Relaxed surfaces of RuPdTe4 (P21/c)

Miller indices refer to the conventional cell with roughly a = 6.5 Å, b = 6.5 Å, c = 6.5 Å, beta = 89.6°. A slab's termination, or an adsorbate's site, needn't be the most stable one. Unless it was free, the lattice is the bulk crystal's, which may come from another functional.

A (010) slab (4 Pd, 4 Ru and 16 Te atoms), relaxed in RPBE:
24
Lattice="6.6258 0 0 -0.1043 6.6475 0 0 0 26.1806" pbc="T T F"
Te 2.352 4.364 7.221
Te 0.921 0.956 7.262
Pd -0.004 3.379 8.179
Ru 3.22 0.016 8.284
Te 4.052 2.5 8.674
Te 5.66 5.91 8.875
Te 2.337 5.793 10.568
Te 0.771 2.356 10.662
Pd 3.28 3.232 11.407
Ru -0.076 6.56 11.431
Te 5.784 4.127 12.229
Te 4.205 0.69 12.3
Te 0.892 0.69 13.88
Te 2.471 4.127 13.952
Ru 3.237 6.56 14.75
Pd -0.033 3.232 14.773
Te 4.084 2.356 15.518
Te 5.65 5.793 15.613
Te 2.347 5.91 17.305
Te 0.739 2.5 17.506
Ru 6.533 0.016 17.897
Pd 3.309 3.379 18.001
Te 4.234 0.956 18.919
Te 5.665 4.364 18.959

A (010) slab with CO added as an adsorbate (1 C, 1 O, 4 Pd, 4 Ru and 16 Te atoms), relaxed in RPBE with the first 16 atoms held:
26
Lattice="6.6258 0 0 -0.1043 6.6475 0 0 0 26.1806" pbc="T T F"
Te 0.921 0.956 6.012
Te 2.352 4.364 5.971
Pd -0.004 3.379 6.929
Ru 3.22 0.016 7.034
Te 4.052 2.5 7.424
Te 5.66 5.91 7.625
Te 2.337 5.793 9.318
Te 0.771 2.356 9.412
Pd 3.28 3.232 10.157
Ru -0.076 6.56 10.181
Te 5.784 4.127 10.979
Te 4.205 0.69 11.05
Te 0.892 0.69 12.63
Te 2.471 4.127 12.702
Pd -0.033 3.232 13.523
Ru 3.237 6.56 13.5
Te 4.098 2.337 14.257
Te 5.671 5.815 14.371
Te 2.434 5.881 16.058
Te 0.769 2.533 16.187
Pd 3.349 3.349 16.763
Ru 0.017 0.037 16.91
Te 4.195 0.931 17.717
Te 5.715 4.236 17.781
C 0.61 0.333 18.651
O 0.956 0.495 19.752
